Relaxed surfaces of BaMg2In2 (I4/mmm)

Miller indices refer to the conventional cell with roughly a = 4.9 Å, c = 12.4 Å. A slab's termination, or an adsorbate's site, needn't be the most stable one. Unless it was free, the lattice is the bulk crystal's, which may come from another functional.

A (103) slab with O added as an adsorbate (3 Ba, 6 In, 6 Mg and 1 O atoms), relaxed in RPBE with the first 9 atoms held:
16
Lattice="4.991 0 0 -2.4955 9.812 0 0 0 23.8655" pbc="T T F"
Mg 2.499 1.946 6.949
In 0.004 8.797 6.951
Ba 2.5 6.076 7.503
In 0.003 3.272 7.84
Mg 0.003 0.2 8.216
Mg 0.001 8.055 9.887
In -0.001 5.052 10.198
Ba 2.495 2.196 10.683
In 2.496 9.151 11.168
Mg 2.481 6.173 11.55
Mg -0.131 4.46 13.204
In -0.115 1.407 13.307
Ba -0.218 8.431 14.055
O 1.529 0.863 14.644
In 2.338 5.563 14.571
Mg 2.363 2.614 14.66

A (103) slab with O added as an adsorbate (3 Ba, 6 In, 6 Mg and 1 O atoms), relaxed in RPBE with the first 9 atoms held:
16
Lattice="4.991 0 0 -2.4955 9.812 0 0 0 23.8655" pbc="T T F"
Mg 2.499 1.946 6.949
In 0.004 8.797 6.951
Ba 2.5 6.076 7.503
In 0.003 3.272 7.84
Mg 0.003 0.2 8.216
Mg 0.001 8.055 9.887
In -0.001 5.052 10.198
Ba 2.495 2.196 10.683
In 2.496 9.151 11.168
Mg 2.494 6.097 11.66
Mg 0.002 3.879 13.068
O 2.499 6.846 13.531
In 0.002 0.942 13.592
Ba 0.003 7.809 13.835
Mg 2.497 2.075 14.405
In 2.5 5.025 14.776

A (103) slab with O added as an adsorbate (3 Ba, 6 In, 6 Mg and 1 O atoms), relaxed in RPBE with the first 9 atoms held:
16
Lattice="4.991 0 0 -2.4955 9.812 0 0 0 23.8655" pbc="T T F"
Mg 2.499 1.946 6.949
In 0.004 8.797 6.951
Ba 2.5 6.076 7.503
In 0.003 3.272 7.84
Mg 0.003 0.2 8.216
Mg 0.001 8.055 9.887
In -0.001 5.052 10.198
Ba 2.495 2.196 10.683
In 2.496 9.151 11.168
Mg 2.429 6.185 11.49
O 3.621 2.578 12.965
Mg -0.342 4.257 13.149
In -0.17 0.847 13.772
Ba -0.296 8.061 13.911
Mg 2.268 2.544 14.396
In 2.117 5.506 14.536

A (103) slab (3 Ba, 6 In and 6 Mg atoms), relaxed in RPBE with the first 9 atoms held:
15
Lattice="4.991 0 0 -2.4955 9.812 0 0 0 23.8655" pbc="T T F"
Mg 2.499 1.946 6.949
In 0.004 8.797 6.951
Ba 2.5 6.076 7.503
In 0.003 3.272 7.84
Mg 0.003 0.2 8.216
Mg 0.001 8.055 9.887
In -0.001 5.052 10.198
Ba 2.495 2.196 10.683
In 2.496 9.151 11.168
Mg 2.493 6.148 11.463
Mg -0.004 4.136 13.141
In -0.002 1.065 13.544
Ba 0.003 8.083 13.851
Mg 2.497 2.395 14.414
In 2.493 5.353 14.37
